Relaxed structures: P63/mmc MoSe2(0001) on C2/m Al2O3(100)

7 cells of MoSe2(0001) on 4 of Al2O3(100), with [1-100] along [010]; the film is strained by +1.3% and −3.1% in the plane and +0.8% along its normal. The learned potential PET-MAD placed the film on the substrate, for up to three pairs of terminations. DFT then relaxed up to 6 Å on each side of the interface, with the rest of the substrate held and the rest of the film rigid, and the same atoms of each slab alone.

The strained slab of P63/mmc MoSe2(0001) alone (28 Mo and 56 Se atoms), relaxed in r2SCAN+rVV10:
84
Lattice="-5.8057 0 0 -2.9028 -11.2194 0 0 0 38.4" pbc="T T F"
Se -4.344 -10.929 7.601
Se -7.247 -9.326 7.601
Se -4.344 -7.723 7.601
Se -7.247 -6.12 7.601
Se -4.344 -4.518 7.601
Se -1.441 -2.915 7.601
Se -4.344 -1.312 7.601
Mo -6.264 -10.928 9.266
Mo -3.361 -9.326 9.266
Mo -6.264 -7.723 9.266
Mo -3.361 -6.12 9.266
Mo -6.264 -4.518 9.266
Mo -3.361 -2.915 9.266
Mo -0.458 -1.312 9.266
Se -4.344 -10.928 10.93
Se -7.247 -9.326 10.931
Se -4.344 -7.723 10.93
Se -7.247 -6.12 10.931
Se -4.344 -4.517 10.931
Se -1.441 -2.915 10.93
Se -4.344 -1.312 10.93
Se -8.279 -10.925 14.191
Se -5.376 -9.322 14.191
Se -2.474 -7.72 14.191
Se -5.376 -6.117 14.191
Se -2.474 -4.514 14.191
Se -5.376 -2.911 14.191
Se -2.474 -1.308 14.191
Mo -6.359 -10.926 15.86
Mo -3.456 -9.323 15.86
Mo -6.359 -7.721 15.86
Mo -3.456 -6.118 15.86
Mo -6.359 -4.515 15.86
Mo -3.456 -2.912 15.86
Mo -0.553 -1.309 15.86
Se -8.279 -10.926 17.53
Se -5.377 -9.323 17.53
Se -2.474 -7.72 17.53
Se -5.377 -6.118 17.53
Se -2.474 -4.515 17.53
Se -5.377 -2.912 17.53
Se -2.474 -1.309 17.53
Se -6.352 -10.927 20.805
Se -3.449 -9.324 20.805
Se -6.352 -7.721 20.805
Se -3.45 -6.118 20.805
Se -6.352 -4.515 20.805
Se -3.45 -2.913 20.805
Se -0.547 -1.31 20.805
Mo -8.273 -10.926 22.473
Mo -5.37 -9.324 22.473
Mo -2.467 -7.721 22.473
Mo -5.37 -6.118 22.473
Mo -2.467 -4.515 22.473
Mo -5.37 -2.912 22.473
Mo -2.467 -1.31 22.473
Se -6.352 -10.926 24.142
Se -3.449 -9.323 24.142
Se -6.352 -7.721 24.142
Se -3.449 -6.118 24.142
Se -6.352 -4.515 24.142
Se -3.449 -2.912 24.142
Se -0.546 -1.31 24.142
Se -8.266 -10.928 27.439
Se -5.363 -9.326 27.439
Se -2.46 -7.723 27.439
Se -5.363 -6.12 27.439
Se -2.46 -4.517 27.439
Se -5.363 -2.915 27.439
Se -2.46 -1.312 27.439
Mo -6.346 -10.929 29.099
Mo -3.443 -9.326 29.099
Mo -6.346 -7.724 29.099
Mo -3.443 -6.121 29.099
Mo -6.346 -4.518 29.099
Mo -3.443 -2.915 29.099
Mo -0.54 -1.312 29.099
Se -8.264 -10.929 30.765
Se -5.361 -9.326 30.765
Se -2.458 -7.723 30.765
Se -5.361 -6.12 30.765
Se -2.458 -4.518 30.765
Se -5.361 -2.915 30.765
Se -2.458 -1.312 30.765
